Relaxed structures: P4/mbm Nb3Si2(100) on P63mc AlN(10-10)

4 cells of Nb3Si2(100) on 6 of AlN(10-10), with [012] along [1-210]; the film is strained by +3.1% and −4.6% in the plane and +0.8% along its normal. The learned potential PET-MAD placed the film on the substrate, for up to three pairs of terminations. DFT then relaxed up to 6 Å on each side of the interface, with the rest of the substrate held and the rest of the film rigid, and the same atoms of each slab alone.

The interface (84 Al, 84 N, 48 Nb and 32 Si atoms), relaxed in r2SCAN+rVV10:
248
Lattice="9.3047 0 0 0 9.9436 0 0 0 44.8" pbc="T T F"
N 3.1 3.088 6.782
N 6.202 3.088 6.782
N 9.303 3.088 6.782
N 3.1 8.06 6.782
N 6.202 8.06 6.782
N 9.303 8.06 6.782
Al 3.099 4.838 6.978
Al 6.2 4.838 6.978
Al 9.302 4.838 6.978
Al 3.099 9.81 6.978
Al 6.2 9.81 6.978
Al 9.302 9.81 6.978
Al 1.55 2.504 7.548
Al 4.652 2.504 7.548
Al 7.753 2.504 7.548
Al 1.55 7.476 7.548
Al 4.652 7.476 7.548
Al 7.753 7.476 7.548
N 1.548 0.605 7.611
N 4.65 0.605 7.611
N 7.751 0.605 7.611
N 1.548 5.576 7.611
N 4.65 5.576 7.611
N 7.751 5.576 7.611
N 1.55 3.065 9.421
N 4.651 3.065 9.421
N 7.753 3.065 9.421
N 1.55 8.037 9.421
N 4.651 8.037 9.421
N 7.753 8.037 9.421
Al 1.55 4.949 9.457
Al 4.651 4.949 9.457
Al 7.753 4.949 9.457
Al 1.55 9.921 9.457
Al 4.651 9.921 9.457
Al 7.753 9.921 9.457
N 3.1 0.586 10.308
N 6.202 0.586 10.308
N 9.303 0.586 10.308
Al 3.1 2.49 10.304
Al 6.202 2.49 10.304
Al 9.304 2.49 10.304
N 3.1 5.558 10.308
N 6.202 5.558 10.308
N 9.303 5.558 10.308
Al 3.1 7.461 10.304
Al 6.202 7.461 10.304
Al 9.304 7.461 10.304
N 0 3.066 12.102
N 3.102 3.066 12.102
N 6.203 3.066 12.102
Al 0 4.963 12.102
Al 3.102 4.963 12.102
Al 6.203 4.963 12.102
N 0 8.038 12.102
N 3.102 8.038 12.102
N 6.203 8.038 12.102
Al 0 9.935 12.102
Al 3.102 9.935 12.102
Al 6.203 9.935 12.102
N 1.551 0.58 12.997
N 4.652 0.58 12.997
N 7.754 0.58 12.997
Al 1.551 2.478 12.997
Al 4.652 2.478 12.997
Al 7.754 2.478 12.997
N 1.551 5.552 12.997
N 4.652 5.552 12.997
N 7.754 5.552 12.997
Al 1.551 7.449 12.997
Al 4.652 7.449 12.997
Al 7.754 7.449 12.997
N 1.551 3.066 14.788
N 4.652 3.066 14.788
N 7.754 3.066 14.788
Al 1.551 4.963 14.788
Al 4.652 4.963 14.788
Al 7.754 4.963 14.788
N 1.551 8.038 14.788
N 4.652 8.038 14.788
N 7.754 8.038 14.788
Al 1.551 9.935 14.788
Al 4.652 9.935 14.788
Al 7.754 9.935 14.788
N 0 0.58 15.684
N 3.102 0.58 15.684
N 6.203 0.58 15.684
Al 0 2.478 15.684
Al 3.102 2.478 15.684
Al 6.203 2.478 15.684
N 0 5.552 15.684
N 3.102 5.552 15.684
N 6.203 5.552 15.684
Al 0 7.449 15.684
Al 3.102 7.449 15.684
Al 6.203 7.449 15.684
N 0 3.066 17.474
N 3.102 3.066 17.474
N 6.203 3.066 17.474
Al 0 4.963 17.474
Al 3.102 4.963 17.474
Al 6.203 4.963 17.474
N 0 8.038 17.474
N 3.102 8.038 17.474
N 6.203 8.038 17.474
Al 0 9.935 17.474
Al 3.102 9.935 17.474
Al 6.203 9.935 17.474
N 1.551 0.58 18.37
N 4.652 0.58 18.37
N 7.754 0.58 18.37
Al 1.551 2.478 18.37
Al 4.652 2.478 18.37
Al 7.754 2.478 18.37
N 1.551 5.552 18.37
N 4.652 5.552 18.37
N 7.754 5.552 18.37
Al 1.551 7.449 18.37
Al 4.652 7.449 18.37
Al 7.754 7.449 18.37
N 1.537 3.065 20.153
N 4.653 3.052 20.169
N 7.747 3.079 20.15
Al 1.557 4.966 20.165
Al 4.643 4.956 20.157
Al 7.761 4.981 20.156
N 1.559 8.033 20.172
N 4.652 8.042 20.153
N 7.763 8.044 20.178
Al 1.546 9.927 20.158
Al 4.658 9.936 20.17
Al 7.747 9.94 20.179
Al 3.08 2.459 21.026
Al 6.221 2.472 21.048
Al 9.283 2.492 21.044
N 0.01 5.562 21.05
N 6.196 5.571 21.015
N -0.001 0.599 21.062
N 3.094 0.559 21.056
N 6.203 0.585 21.11
N 3.106 5.527 21.071
Al 3.118 7.412 21.053
Al 0.016 7.457 21.078
Al 6.192 7.47 21.055
N 3.054 3.063 22.803
N 6.235 3.09 22.847
N 9.248 3.077 22.83
Al 6.204 4.986 22.782
N 6.157 8.096 22.846
Al 3.1 9.831 22.824
Al 0.011 0.07 22.86
Al 0.033 4.974 22.856
Al 3.088 4.956 22.913
N 3.151 7.957 22.851
N 0.05 8.125 22.892
Al 6.154 0.034 22.959
N 7.761 5.708 23.543
Al 4.641 2.449 23.564
Al 1.486 2.532 23.687
Al 7.746 7.617 23.67
N 1.6 0.576 23.779
N 4.549 0.615 23.763
N 7.769 0.622 23.828
N 4.699 5.449 23.754
N 1.531 5.507 23.76
Al 1.622 7.325 23.782
Al 7.749 2.574 23.904
Al 4.672 7.361 23.852
Nb 3.085 1.139 25.44
Nb 7.55 5.71 25.519
Nb 5.243 4.129 25.567
Nb 1.029 9.216 25.571
Si 8.081 0.635 25.74
Si 1.242 3.055 26.131
Si 5.917 7.918 26.09
Si 3.504 5.745 26.331
Nb 0.995 5.801 26.479
Nb 5.699 0.794 26.726
Nb 7.986 3.252 26.749
Nb 3.403 8.326 26.701
Nb 8.014 8.311 27.548
Nb 0.933 0.898 27.669
Nb 3.317 3.397 27.68
Nb 5.648 5.8 27.728
Si 1.22 8.018 27.911
Si 3.536 0.648 27.959
Si 5.841 3.061 27.968
Si 8.272 5.569 27.989
Nb 7.581 1.199 28.78
Nb 0.665 3.723 28.78
Nb 2.93 6.215 28.832
Nb 5.304 8.701 28.756
Si 7.058 6.888 29.646
Si 0.039 9.324 29.625
Si 2.384 1.896 29.665
Si 4.701 4.365 29.686
Nb 4.923 1.643 29.995
Nb 7.253 4.128 30.004
Nb 0.286 6.617 29.981
Nb 2.597 9.111 29.974
Nb 0.28 1.642 31.034
Nb 2.606 4.128 31.034
Nb 4.932 6.614 31.034
Nb 7.259 9.1 31.034
Si 7.036 1.877 31.345
Si 0.058 4.363 31.345
Si 2.384 6.849 31.345
Si 4.71 9.335 31.345
Nb 2.959 1.252 32.2
Nb 5.285 3.738 32.2
Nb 7.612 6.224 32.2
Nb 0.633 8.71 32.2
Si 8.187 0.624 33.054
Si 1.208 3.11 33.054
Si 3.534 5.596 33.054
Si 5.861 8.082 33.054
Nb 5.625 0.873 33.342
Nb 7.951 3.358 33.342
Nb 0.973 5.844 33.342
Nb 3.299 8.33 33.342
Nb 1.004 0.856 34.368
Nb 3.33 3.342 34.368
Nb 5.657 5.828 34.368
Nb 7.983 8.314 34.368
Si 3.531 0.627 34.739
Si 5.857 3.112 34.739
Si 8.184 5.598 34.739
Si 1.205 8.084 34.739
Nb 7.614 1.256 35.562
Nb 0.635 3.742 35.562
Nb 2.962 6.228 35.562
Nb 5.288 8.714 35.562
Si 2.412 1.886 36.493
Si 4.738 4.372 36.493
Si 7.064 6.857 36.493
Si 0.086 9.343 36.493
Nb 4.957 1.624 36.681
Nb 7.283 4.11 36.681
Nb 0.305 6.596 36.681
Nb 2.631 9.081 36.681
Nb 0.148 1.798 37.564
Nb 2.474 4.283 37.564
Nb 4.8 6.769 37.564
Nb 7.126 9.255 37.564
Si 7.008 1.882 38.16
Si 0.03 4.367 38.16
Si 2.356 6.853 38.16
Si 4.682 9.339 38.16

The strained slab of P4/mbm Nb3Si2(100) alone (48 Nb and 32 Si atoms), relaxed in r2SCAN+rVV10:
80
Lattice="9.3047 0 0 0 9.9436 0 0 0 25.6" pbc="T T F"
Nb 2.97 1.151 6.492
Nb 5.309 3.653 6.493
Nb 7.624 6.124 6.492
Nb 0.657 8.625 6.493
Si 8.214 0.578 6.951
Si 1.241 3.066 6.953
Si 3.562 5.549 6.951
Si 5.893 8.037 6.952
Nb 5.713 0.779 7.651
Nb 8.041 3.264 7.654
Nb 1.06 5.751 7.651
Nb 3.388 8.236 7.654
Nb 1.06 0.764 8.449
Nb 5.713 5.736 8.449
Nb 3.387 3.252 8.452
Nb 8.039 8.223 8.452
Si 3.586 0.546 8.895
Si 5.912 3.031 8.895
Si 8.238 5.518 8.895
Si 1.26 8.003 8.895
Nb 7.639 1.2 9.652
Nb 0.661 3.686 9.652
Nb 2.987 6.171 9.652
Nb 5.313 8.658 9.652
Si 2.383 1.865 10.524
Si 4.709 4.35 10.524
Si 7.035 6.836 10.524
Si 0.057 9.322 10.524
Nb 4.922 1.632 10.89
Nb 7.249 4.118 10.89
Nb 0.27 6.603 10.89
Nb 2.596 9.089 10.89
Nb 0.286 1.616 11.907
Nb 2.612 4.102 11.907
Nb 4.939 6.588 11.907
Nb 7.265 9.073 11.907
Si 7.042 1.85 12.218
Si 0.064 4.336 12.218
Si 2.39 6.822 12.218
Si 4.716 9.308 12.218
Nb 2.965 1.225 13.073
Nb 5.292 3.711 13.073
Nb 7.618 6.197 13.073
Nb 0.639 8.683 13.073
Si 8.193 0.597 13.927
Si 1.214 3.083 13.927
Si 3.541 5.569 13.927
Si 5.867 8.055 13.927
Nb 5.631 0.846 14.215
Nb 7.957 3.332 14.215
Nb 0.979 5.818 14.215
Nb 3.305 8.303 14.215
Nb 1.01 0.829 15.241
Nb 3.336 3.315 15.241
Nb 5.663 5.801 15.241
Nb 7.989 8.287 15.241
Si 3.537 0.6 15.612
Si 5.864 3.086 15.612
Si 8.19 5.572 15.612
Si 1.211 8.058 15.612
Nb 7.62 1.229 16.435
Nb 0.641 3.715 16.435
Nb 2.968 6.201 16.435
Nb 5.294 8.687 16.435
Si 2.418 1.859 17.366
Si 4.744 4.345 17.366
Si 7.07 6.831 17.366
Si 0.092 9.317 17.366
Nb 4.963 1.597 17.554
Nb 7.289 4.083 17.554
Nb 0.311 6.569 17.554
Nb 2.637 9.055 17.554
Nb 0.154 1.771 18.438
Nb 2.48 4.257 18.438
Nb 4.806 6.743 18.438
Nb 7.133 9.229 18.438
Si 7.014 1.855 19.033
Si 0.036 4.341 19.033
Si 2.362 6.827 19.033
Si 4.688 9.313 19.033

The interface (84 Al, 84 N, 48 Nb and 32 Si atoms), relaxed in r2SCAN+rVV10:
248
Lattice="9.3047 0 0 0 9.9436 0 0 0 44.8" pbc="T T F"
N 3.1 3.088 6.947
N 6.202 3.088 6.947
N 9.303 3.088 6.947
N 3.1 8.06 6.947
N 6.202 8.06 6.947
N 9.303 8.06 6.947
Al 3.099 4.838 7.143
Al 6.2 4.838 7.143
Al 9.302 4.838 7.143
Al 3.099 9.81 7.143
Al 6.2 9.81 7.143
Al 9.302 9.81 7.143
Al 1.55 2.504 7.713
Al 4.652 2.504 7.713
Al 7.753 2.504 7.713
Al 1.55 7.476 7.713
Al 4.652 7.476 7.713
Al 7.753 7.476 7.713
N 1.548 0.605 7.776
N 4.65 0.605 7.776
N 7.751 0.605 7.776
N 1.548 5.576 7.776
N 4.65 5.576 7.776
N 7.751 5.576 7.776
N 1.55 3.065 9.586
N 4.651 3.065 9.586
N 7.753 3.065 9.586
Al 1.55 4.949 9.622
Al 4.651 4.949 9.622
Al 7.753 4.949 9.622
N 1.55 8.037 9.586
N 4.651 8.037 9.586
N 7.753 8.037 9.586
Al 1.55 9.921 9.622
Al 4.651 9.921 9.622
Al 7.753 9.921 9.622
N 3.1 0.586 10.472
N 6.202 0.586 10.472
N 9.303 0.586 10.472
Al 3.1 2.49 10.469
Al 6.202 2.49 10.469
Al 9.304 2.49 10.469
N 3.1 5.558 10.472
N 6.202 5.558 10.472
N 9.303 5.558 10.472
Al 3.1 7.461 10.469
Al 6.202 7.461 10.469
Al 9.304 7.461 10.469
N 0 3.066 12.267
N 3.102 3.066 12.267
N 6.203 3.066 12.267
Al 0 4.963 12.267
Al 3.102 4.963 12.267
Al 6.203 4.963 12.267
N 0 8.038 12.267
N 3.102 8.038 12.267
N 6.203 8.038 12.267
Al 0 9.935 12.267
Al 3.102 9.935 12.267
Al 6.203 9.935 12.267
N 1.551 0.58 13.162
N 4.652 0.58 13.162
N 7.754 0.58 13.162
Al 1.551 2.478 13.162
Al 4.652 2.478 13.162
Al 7.754 2.478 13.162
N 1.551 5.552 13.162
N 4.652 5.552 13.162
N 7.754 5.552 13.162
Al 1.551 7.449 13.162
Al 4.652 7.449 13.162
Al 7.754 7.449 13.162
N 1.551 3.066 14.953
N 4.652 3.066 14.953
N 7.754 3.066 14.953
Al 1.551 4.963 14.953
Al 4.652 4.963 14.953
Al 7.754 4.963 14.953
N 1.551 8.038 14.953
N 4.652 8.038 14.953
N 7.754 8.038 14.953
Al 1.551 9.935 14.953
Al 4.652 9.935 14.953
Al 7.754 9.935 14.953
N 0 0.58 15.848
N 3.102 0.58 15.848
N 6.203 0.58 15.848
Al 0 2.478 15.848
Al 3.102 2.478 15.848
Al 6.203 2.478 15.848
N 0 5.552 15.848
N 3.102 5.552 15.848
N 6.203 5.552 15.848
Al 0 7.449 15.848
Al 3.102 7.449 15.848
Al 6.203 7.449 15.848
N 0 3.066 17.639
N 3.102 3.066 17.639
N 6.203 3.066 17.639
Al 0 4.963 17.639
Al 3.102 4.963 17.639
Al 6.203 4.963 17.639
N 0 8.038 17.639
N 3.102 8.038 17.639
N 6.203 8.038 17.639
Al 0 9.935 17.639
Al 3.102 9.935 17.639
Al 6.203 9.935 17.639
N 1.551 0.58 18.534
N 4.652 0.58 18.534
N 7.754 0.58 18.534
Al 1.551 2.478 18.534
Al 4.652 2.478 18.534
Al 7.754 2.478 18.534
N 1.551 5.552 18.534
N 4.652 5.552 18.534
N 7.754 5.552 18.534
Al 1.551 7.449 18.534
Al 4.652 7.449 18.534
Al 7.754 7.449 18.534
Al 1.581 0.004 20.334
Al 7.765 0.008 20.345
N 1.56 3.064 20.34
N 4.66 3.068 20.311
N 7.753 3.071 20.338
Al 1.543 4.966 20.334
Al 4.64 4.961 20.326
Al 7.745 4.972 20.331
N 1.548 8.049 20.313
N 4.663 8.037 20.309
N 7.768 8.054 20.315
Al 4.685 9.934 20.336
N 0.024 0.604 21.226
N 3.151 0.575 21.238
Al 0.005 2.497 21.225
Al 3.133 2.469 21.218
Al 6.189 2.474 21.218
N 3.092 5.544 21.23
N 6.184 5.555 21.225
N 9.292 5.569 21.222
Al 3.098 7.436 21.166
Al 0.003 7.463 21.217
Al 6.222 7.457 21.186
N 6.222 0.588 21.284
N 3.099 8.017 22.931
N 6.215 8.094 22.937
Al 0.105 0.012 23.012
N 3.169 3.072 22.994
N 6.155 3.059 23.008
N 9.294 3.15 23.049
Al 3.035 4.945 23.049
Al 6.172 4.95 23.016
N 0.027 8.081 23.014
Al 3.198 9.899 23.043
Al 6.243 0.017 23.135
Al 9.255 5.054 23.052
Al 4.665 7.398 23.731
N 1.666 0.645 23.81
Al 1.609 2.528 23.828
Al 7.726 2.496 23.83
N 7.676 5.682 23.849
N 7.883 0.631 23.94
N 1.495 5.54 23.923
N 4.604 5.525 23.9
Al 1.564 7.384 23.854
Al 7.744 7.594 23.923
N 4.702 0.504 24.136
Al 4.641 2.445 24.057
Si 8.596 0.817 25.729
Si 4.492 5.705 25.759
Nb 2.219 0.858 25.867
Nb 7.215 5.859 25.913
Nb 0.106 3.422 25.986
Si 6.753 3.119 26.073
Si 2.157 8.158 26.113
Nb 4.824 8.621 26.056
Nb 4.97 1.342 26.732
Nb 2.786 3.742 26.81
Nb 0.488 6.229 26.763
Nb 7.443 8.668 26.893
Si 5.644 6.885 27.725
Si 0.933 1.883 27.768
Si 7.968 4.405 27.798
Si 3.272 9.442 27.824
Nb 7.708 1.69 28.126
Nb 5.397 4.221 28.061
Nb 3.115 6.657 28.077
Nb 0.734 9.154 28.1
Nb 5.392 9.132 29.142
Nb 3.056 1.704 29.159
Nb 0.738 4.135 29.151
Nb 7.721 6.641 29.158
Si 5.577 1.919 29.38
Si 3.277 4.404 29.39
Si 0.956 6.867 29.368
Si 7.925 9.368 29.418
Nb 0.369 1.272 30.298
Nb 7.339 3.761 30.276
Nb 5.032 6.249 30.272
Nb 2.688 8.72 30.279
Si 4.449 0.644 31.135
Si 2.123 3.13 31.135
Si 9.101 5.616 31.135
Si 6.775 8.102 31.135
Nb 6.998 0.88 31.447
Nb 4.672 3.366 31.447
Nb 2.346 5.852 31.447
Nb 0.02 8.338 31.447
Nb 2.346 0.88 32.499
Nb 0.02 3.366 32.499
Nb 6.998 5.851 32.499
Nb 4.672 8.337 32.499
Si 9.102 0.645 32.811
Si 6.776 3.131 32.811
Si 4.45 5.617 32.811
Si 2.123 8.103 32.811
Nb 5.022 1.277 33.649
Nb 2.696 3.763 33.649
Nb 0.37 6.249 33.649
Nb 7.348 8.735 33.649
Si 0.929 1.908 34.517
Si 7.908 4.394 34.517
Si 5.581 6.88 34.517
Si 3.255 9.365 34.517
Nb 7.701 1.656 34.791
Nb 5.375 4.142 34.791
Nb 3.049 6.628 34.791
Nb 0.723 9.114 34.791
Nb 3.079 1.718 35.793
Nb 0.753 4.204 35.793
Nb 7.731 6.69 35.793
Nb 5.405 9.175 35.793
Si 5.617 1.917 36.161
Si 3.291 4.402 36.161
Si 0.965 6.888 36.161
Si 7.943 9.374 36.161
Nb 0.405 1.268 37.04
Nb 7.383 3.753 37.04
Nb 5.057 6.239 37.04
Nb 2.731 8.725 37.04
Si 4.419 0.73 37.911
Si 2.093 3.215 37.911
Si 9.071 5.701 37.911
Si 6.745 8.187 37.911
Nb 7.088 0.956 37.978
Nb 4.762 3.442 37.978
Nb 2.435 5.928 37.978
Nb 0.109 8.413 37.978

The strained slab of P4/mbm Nb3Si2(100) alone (48 Nb and 32 Si atoms), relaxed in r2SCAN+rVV10:
80
Lattice="9.3047 0 0 0 9.9436 0 0 0 25.6" pbc="T T F"
Si 9.188 0.789 6.794
Nb 2.581 1.063 6.776
Si 6.862 3.275 6.794
Nb 0.255 3.549 6.776
Si 4.536 5.761 6.794
Nb 7.234 6.034 6.776
Si 2.21 8.247 6.794
Nb 4.907 8.52 6.776
Nb 5.188 1.361 7.681
Nb 2.861 3.847 7.681
Nb 0.535 6.333 7.681
Nb 7.514 8.819 7.681
Si 1.09 2.009 8.564
Si 8.069 4.495 8.564
Si 5.742 6.981 8.564
Si 3.416 9.467 8.564
Nb 7.856 1.812 8.959
Nb 5.53 4.298 8.959
Nb 3.203 6.784 8.959
Nb 0.877 9.269 8.959
Nb 3.18 1.758 9.969
Nb 0.854 4.244 9.969
Nb 7.833 6.73 9.969
Nb 5.507 9.216 9.969
Si 5.708 1.989 10.23
Si 3.382 4.475 10.23
Si 1.056 6.961 10.23
Si 8.035 9.447 10.23
Nb 0.485 1.362 11.095
Nb 7.464 3.847 11.095
Nb 5.138 6.333 11.095
Nb 2.812 8.819 11.095
Si 4.564 0.726 11.963
Si 2.238 3.212 11.963
Si 9.217 5.698 11.963
Si 6.891 8.184 11.963
Nb 7.114 0.962 12.275
Nb 4.788 3.448 12.275
Nb 2.462 5.934 12.275
Nb 0.136 8.42 12.275
Nb 2.462 0.962 13.327
Nb 0.135 3.448 13.327
Nb 7.114 5.934 13.327
Nb 4.788 8.419 13.327
Si 9.217 0.727 13.638
Si 6.891 3.213 13.638
Si 4.565 5.699 13.638
Si 2.239 8.185 13.638
Nb 5.138 1.359 14.477
Nb 2.811 3.845 14.477
Nb 0.485 6.331 14.477
Nb 7.464 8.817 14.477
Si 1.045 1.99 15.345
Si 8.023 4.476 15.345
Si 5.697 6.962 15.345
Si 3.371 9.447 15.345
Nb 7.817 1.738 15.618
Nb 5.491 4.224 15.618
Nb 3.165 6.71 15.618
Nb 0.839 9.196 15.618
Nb 3.195 1.8 16.62
Nb 0.868 4.286 16.62
Nb 7.847 6.772 16.62
Nb 5.521 9.258 16.62
Si 5.733 1.999 16.988
Si 3.407 4.484 16.988
Si 1.08 6.97 16.988
Si 8.059 9.456 16.988
Nb 0.52 1.349 17.868
Nb 7.499 3.835 17.868
Nb 5.173 6.321 17.868
Nb 2.846 8.807 17.868
Si 4.535 0.812 18.739
Si 2.208 3.297 18.739
Si 9.187 5.783 18.739
Si 6.861 8.269 18.739
Nb 7.203 1.038 18.806
Nb 4.877 3.524 18.806
Nb 2.551 6.01 18.806
Nb 0.225 8.495 18.806

The interface (84 Al, 84 N, 48 Nb and 32 Si atoms), relaxed in r2SCAN+rVV10:
248
Lattice="9.3047 0 0 0 9.9436 0 0 0 44.8" pbc="T T F"
N 3.1 3.088 6.846
N 6.202 3.088 6.846
N 9.303 3.088 6.846
N 3.1 8.06 6.846
N 6.202 8.06 6.846
N 9.303 8.06 6.846
Al 3.099 4.838 7.042
Al 6.2 4.838 7.042
Al 9.302 4.838 7.042
Al 3.099 9.81 7.042
Al 6.2 9.81 7.042
Al 9.302 9.81 7.042
Al 1.55 2.504 7.612
Al 4.652 2.504 7.612
Al 7.753 2.504 7.612
Al 1.55 7.476 7.612
Al 4.652 7.476 7.612
Al 7.753 7.476 7.612
N 1.548 0.605 7.675
N 4.65 0.605 7.675
N 7.751 0.605 7.675
N 1.548 5.576 7.675
N 4.65 5.576 7.675
N 7.751 5.576 7.675
N 1.55 3.065 9.485
N 4.651 3.065 9.485
N 7.753 3.065 9.485
Al 1.55 4.949 9.521
Al 4.651 4.949 9.521
Al 7.753 4.949 9.521
N 1.55 8.037 9.485
N 4.651 8.037 9.485
N 7.753 8.037 9.485
Al 1.55 9.921 9.521
Al 4.651 9.921 9.521
Al 7.753 9.921 9.521
N 3.1 0.586 10.371
N 6.202 0.586 10.371
N 9.303 0.586 10.371
Al 3.1 2.49 10.367
Al 6.202 2.49 10.367
Al 9.304 2.49 10.367
N 3.1 5.558 10.371
N 6.202 5.558 10.371
N 9.303 5.558 10.371
Al 3.1 7.461 10.367
Al 6.202 7.461 10.367
Al 9.304 7.461 10.367
N 0 3.066 12.166
N 3.102 3.066 12.166
N 6.203 3.066 12.166
Al 0 4.963 12.166
Al 3.102 4.963 12.166
Al 6.203 4.963 12.166
N 0 8.038 12.166
N 3.102 8.038 12.166
N 6.203 8.038 12.166
Al 0 9.935 12.166
Al 3.102 9.935 12.166
Al 6.203 9.935 12.166
N 1.551 0.58 13.061
N 4.652 0.58 13.061
N 7.754 0.58 13.061
Al 1.551 2.478 13.061
Al 4.652 2.478 13.061
Al 7.754 2.478 13.061
N 1.551 5.552 13.061
N 4.652 5.552 13.061
N 7.754 5.552 13.061
Al 1.551 7.449 13.061
Al 4.652 7.449 13.061
Al 7.754 7.449 13.061
N 1.551 3.066 14.852
N 4.652 3.066 14.852
N 7.754 3.066 14.852
Al 1.551 4.963 14.852
Al 4.652 4.963 14.852
Al 7.754 4.963 14.852
N 1.551 8.038 14.852
N 4.652 8.038 14.852
N 7.754 8.038 14.852
Al 1.551 9.935 14.852
Al 4.652 9.935 14.852
Al 7.754 9.935 14.852
N 0 0.58 15.747
N 3.102 0.58 15.747
N 6.203 0.58 15.747
Al 0 2.478 15.747
Al 3.102 2.478 15.747
Al 6.203 2.478 15.747
N 0 5.552 15.747
N 3.102 5.552 15.747
N 6.203 5.552 15.747
Al 0 7.449 15.747
Al 3.102 7.449 15.747
Al 6.203 7.449 15.747
N 0 3.066 17.538
N 3.102 3.066 17.538
N 6.203 3.066 17.538
Al 0 4.963 17.538
Al 3.102 4.963 17.538
Al 6.203 4.963 17.538
N 0 8.038 17.538
N 3.102 8.038 17.538
N 6.203 8.038 17.538
Al 0 9.935 17.538
Al 3.102 9.935 17.538
Al 6.203 9.935 17.538
N 1.551 0.58 18.433
N 4.652 0.58 18.433
N 7.754 0.58 18.433
Al 1.551 2.478 18.433
Al 4.652 2.478 18.433
Al 7.754 2.478 18.433
N 1.551 5.552 18.433
N 4.652 5.552 18.433
N 7.754 5.552 18.433
Al 1.551 7.449 18.433
Al 4.652 7.449 18.433
Al 7.754 7.449 18.433
N 1.576 3.064 20.224
N 4.662 3.072 20.238
N 7.773 3.07 20.223
Al 1.567 4.959 20.223
Al 4.68 4.971 20.239
Al 7.771 4.969 20.234
N 1.538 8.039 20.216
N 4.659 8.04 20.218
N 7.749 8.045 20.216
Al 1.55 9.94 20.237
Al 4.644 9.943 20.225
Al 7.752 9.942 20.229
N 3.103 0.583 21.13
N 6.195 0.596 21.118
N 9.295 0.579 21.133
Al 0.028 2.463 21.091
Al 3.114 2.468 21.143
Al 6.219 2.494 21.109
N 3.113 5.543 21.116
N 0.025 5.553 21.137
N 6.238 5.561 21.146
Al 3.096 7.442 21.071
Al 6.213 7.448 21.11
Al 9.288 7.453 21.107
N 3.091 8.058 22.833
N 0.071 3.061 22.877
N 6.274 3.141 22.901
Al 3.179 4.932 22.914
Al 0.039 4.96 22.931
N 6.18 8.057 22.908
N 9.258 8.068 22.887
Al 6.126 9.942 22.903
Al 3.089 0.007 22.962
N 3.119 3.058 22.974
Al 6.281 5.035 23.006
Al 0.014 9.937 22.956
Al 7.806 2.476 23.708
Al 4.604 7.343 23.657
Al 1.525 7.491 23.684
N 1.543 0.513 23.826
N 7.698 0.591 23.759
N 4.631 0.685 23.792
Al 4.739 2.546 23.798
N 4.685 5.526 23.776
N 1.625 5.593 23.78
Al 7.728 7.512 23.847
Al 1.579 2.361 23.851
N 7.867 5.655 23.856
Si 7.206 0.605 25.511
Si 2.102 5.726 25.535
Si 9.208 3.219 25.748
Nb 8.849 5.839 25.94
Si 4.663 8.219 25.872
Nb 4.629 0.81 26.021
Nb 2.209 8.427 26.17
Nb 6.78 3.248 26.267
Nb 4.308 5.902 26.979
Nb 1.976 3.513 27.09
Nb 6.776 8.439 27.097
Nb 9.078 0.977 27.211
Si 4.497 3.185 27.207
Si 9.274 8.177 27.233
Si 2.354 0.84 27.257
Si 6.843 5.674 27.302
Nb 6.386 1.367 28.207
Nb 8.678 3.873 28.241
Nb 1.7 6.373 28.18
Nb 4.038 8.839 28.277
Si 3.451 4.511 29.015
Si 5.762 6.971 29.015
Si 1.155 2.023 29.071
Si 8.128 9.431 29.056
Nb 8.326 6.725 29.335
Nb 3.69 1.78 29.396
Nb 5.97 4.256 29.386
Nb 1.358 9.226 29.393
Nb 1.359 4.259 30.435
Nb 3.682 6.743 30.436
Nb 6.016 9.216 30.437
Nb 8.342 1.759 30.453
Si 5.792 2.013 30.742
Si 8.098 4.506 30.742
Si 1.125 6.985 30.727
Si 3.455 9.487 30.757
Nb 1.717 1.373 31.592
Nb 4.043 3.859 31.592
Nb 6.369 6.345 31.592
Nb 8.695 8.831 31.592
Si 6.944 0.745 32.446
Si 9.27 3.231 32.446
Si 2.292 5.717 32.446
Si 4.618 8.203 32.446
Nb 4.394 0.981 32.756
Nb 6.72 3.467 32.756
Nb 9.046 5.952 32.756
Nb 2.068 8.438 32.756
Nb 9.069 0.967 33.758
Nb 2.09 3.453 33.758
Nb 4.416 5.939 33.758
Nb 6.742 8.425 33.758
Si 2.301 0.725 34.124
Si 4.627 3.211 34.124
Si 6.953 5.697 34.124
Si 9.279 8.182 34.124
Nb 6.353 1.387 34.99
Nb 8.68 3.873 34.99
Nb 1.701 6.359 34.99
Nb 4.027 8.845 34.99
Si 1.118 2.039 35.731
Si 3.444 4.525 35.731
Si 5.77 7.011 35.731
Si 8.096 9.496 35.731
Nb 3.663 1.786 36.202
Nb 5.989 4.272 36.202
Nb 8.315 6.758 36.202
Nb 1.337 9.244 36.202
Nb 8.308 1.791 37.013
Nb 1.329 4.277 37.013
Nb 3.655 6.763 37.013
Nb 5.982 9.248 37.013
Si 5.804 1.966 37.681
Si 8.13 4.452 37.681
Si 1.151 6.938 37.681
Si 3.477 9.424 37.681
Nb 1.719 1.428 38.098
Nb 4.045 3.914 38.098
Nb 6.371 6.4 38.098
Nb 8.697 8.886 38.098
